Relaxed surfaces of Ag2GaAlSe4 (I-4)

Miller indices refer to the conventional cell with roughly a = 6.1 Å, c = 11.1 Å. A slab's termination, or an adsorbate's site, needn't be the most stable one. Unless it was free, the lattice is the bulk crystal's, which may come from another functional.

A (101) slab (6 Ag, 3 Al, 3 Ga and 12 Se atoms), relaxed in r2SCAN+rVV10 with the first 10 atoms held:
24
Lattice="5.9846 0 0 -2.9923 6.2111 0 0 0 29.2957" pbc="T T F"
Ag 0 5.713 11.607
Se -1.502 3.711 12.444
Ga 0 1.886 12.918
Se 1.698 6.173 13.574
Al 2.992 4.271 14.229
Se 1.502 2.464 14.713
Ag 2.992 0.445 15.54
Se -1.698 4.736 16.186
Ag 0 2.83 16.851
Se 4.483 0.828 17.689
Se 1.568 0.366 7.286
Se 4.638 2.715 8.089
Ga -0.351 4.833 8.361
Al 0.001 0.934 8.953
Se 1.629 5.21 9.573
Ag 3.174 3.098 10.222
Se 1.269 1.398 10.943
Ga 3 5.232 18.16
Se 1.737 3.268 18.8
Al 3.085 1.417 19.577
Se -1.353 5.691 19.896
Ag -0.309 3.278 20.38
Ag -0.167 0.55 21.197
Se 3.88 1.965 21.717

A (110) slab (12 Ag, 6 Al, 6 Ga and 24 Se atoms), relaxed in r2SCAN+rVV10:
48
Lattice="8.4634 0 0 0 10.8856 0 0 0 27.0952" pbc="T T F"
Se 4.313 9.79 7.053
Se 0.024 4.19 7.358
Ag 3.194 7.864 8.103
Se 6.532 7.357 8.72
Se 2.226 1.67 8.8
Ga 3.491 10.515 9.028
Al 8.396 2.724 9.123
Ga 8.2 5.785 9.06
Se 6.497 1.326 9.547
Ag 4.806 5.828 9.763
Se 2.026 6.448 9.779
Ag 0.468 0.184 10.015
Se 8.216 4.176 11.219
Ag 6.089 8.009 11.186
Se 3.955 9.619 11.246
Ag 2.012 2.592 11.259
Al 6.382 2.63 11.52
Se 4.349 3.939 11.494
Al 2.141 8.081 11.517
Se 0.041 9.238 11.709
Ag 4.167 0.112 13.504
Se 6.499 1.327 13.548
Ga 4.267 5.292 13.494
Se 2.373 6.793 13.531
Se 6.196 6.77 13.547
Se 1.859 1.35 13.564
Ag 0.065 5.555 13.591
Ga 8.428 10.735 13.602
Se 4.191 3.795 15.386
Al 2.091 2.638 15.578
Al 6.313 8.073 15.575
Se 8.346 9.382 15.601
Se 0.277 4.177 15.849
Ag 2.22 8.035 15.836
Ag 6.606 2.567 15.909
Se 4.479 9.619 15.876
Ag 3.763 5.627 17.08
Ag 7.889 0.385 17.333
Se 2.205 1.005 17.316
Se 6.198 6.769 17.548
Ga 4.495 0.342 18.035
Al 4.299 8.166 17.972
Ga 0.741 5.072 18.067
Se 2.006 7.113 18.295
Se 6.163 1.914 18.375
Ag 1.038 2.421 18.992
Se 4.208 9.632 19.737
Se 8.382 4.347 20.042

A (101) slab (6 Ag, 3 Al, 3 Ga and 12 Se atoms), relaxed in r2SCAN+rVV10 with the first 10 atoms held:
24
Lattice="5.9846 0 0 -2.9923 6.2111 0 0 0 29.3056" pbc="T T F"
Se 1.502 5.347 11.617
Ag 2.992 3.328 12.444
Se 1.295 1.408 13.09
Ag 0 5.713 13.755
Se -1.502 3.711 14.593
Ga 0 1.886 15.066
Se 1.698 6.173 15.722
Al 2.992 4.271 16.377
Se 1.502 2.464 16.861
Ag 2.992 0.445 17.689
Se 0.902 4.202 7.569
Ag 2.825 5.629 8.113
Ag 2.702 2.876 8.871
Se 1.631 0.488 9.418
Ga 0.095 4.739 9.726
Se -1.267 2.863 10.484
Al 0.003 0.932 11.134
Se -1.711 4.739 18.328
Ag 0.2 3.051 19.088
Se 4.612 0.966 19.717
Ga 3.011 5.227 20.341
Al 2.627 1.336 20.888
Se 1.659 3.447 21.211
Se -1.428 5.854 22.022

A (102) slab (12 Ag, 6 Al, 6 Ga and 24 Se atoms), relaxed in r2SCAN+rVV10 with the first 16 atoms held:
48
Lattice="5.9846 0 0 0 16.1789 0 0 0 24.7377" pbc="T T F"
Se 1.502 3.627 11.227
Se 1.295 15.602 11.343
Ag 2.992 1.448 11.355
Al 2.992 5.493 11.355
Se 1.698 7.504 11.351
Ga 2.992 9.538 11.355
Ag 2.992 13.583 11.355
Se 1.49 11.418 11.498
Se 4.494 9.503 13.24
Ag 0 3.279 13.368
Se 4.287 5.299 13.356
Ag 0 7.324 13.368
Al 0 11.369 13.368
Se 4.69 13.38 13.364
Ga 0 15.414 13.368
Se 4.483 1.115 13.511
Se 1.432 8.077 6.769
Se 1.088 3.814 7.131
Se 1.727 11.893 7.068
Se 1.448 15.712 7.471
Al 2.474 9.773 7.838
Ag 2.466 5.901 7.857
Ag 2.579 1.949 7.98
Ga 2.652 13.813 8.089
Ag 0.323 7.584 9.064
Ga 0.082 3.711 9.219
Ag 0.182 11.516 9.176
Se 4.29 9.623 9.329
Se 4.648 13.769 9.293
Se 4.718 1.639 9.363
Al 5.97 15.829 9.357
Se 4.511 5.599 9.5
Se 1.72 3.06 15.344
Se 1.505 15.35 15.262
Ga 2.983 5.058 15.366
Se 1.636 7.129 15.441
Se 1.322 11.261 15.356
Al 3.073 1.028 15.5
Ag 3.178 9.34 15.552
Ag 3.273 13.365 15.64
Al 5.615 7.101 16.601
Ag 5.558 2.776 16.72
Ga 5.51 11.133 16.893
Ag 5.419 15.03 16.879
Se 4.447 5.211 17.264
Se 4.05 0.934 17.589
Se 4.74 9.001 17.659
Se 4.426 12.841 17.916

A (121) slab (8 Ag, 4 Al, 4 Ga and 16 Se atoms), relaxed in r2SCAN+rVV10 with the first 13 atoms held:
32
Lattice="6.8943 0 0 0.898 10.8791 0 0 0 24.5561" pbc="T T F"
Se 7.491 8.521 10.714
Ga 5.195 7.801 10.859
Se 5.902 1.759 11.264
Ag 3.447 0.823 11.508
Se 5.064 5.531 11.658
Ag 2.597 4.724 12.158
Se 4.023 9.239 12.398
Al 1.748 8.624 12.808
Se 2.296 2.366 13.313
Ga 6.894 1.646 13.458
Se 1.605 6.482 13.863
Ag 6.045 5.547 14.107
Se 7.661 10.255 14.257
Se 6.5 10.811 6.864
Se 4.848 3.72 8.124
Al 4.833 10.138 8.173
Se 4.465 7.817 8.572
Ga 2.908 2.84 8.987
Se 2.18 0.621 9.123
Ag 7.263 10.853 9.289
Ag 2.226 6.955 9.454
Se 1.384 4.503 9.733
Al 5.982 3.887 10.173
Se 5.585 3.054 14.834
Ag 5.073 9.584 14.904
Al 3.378 2.326 15.534
Ga 3.34 6.089 15.472
Ag 2.583 10.582 15.867
Se 5.234 7.195 16.028
Ag 0.476 3.985 16.264
Se 3.738 0.483 16.903
Se 2.837 4.26 16.923
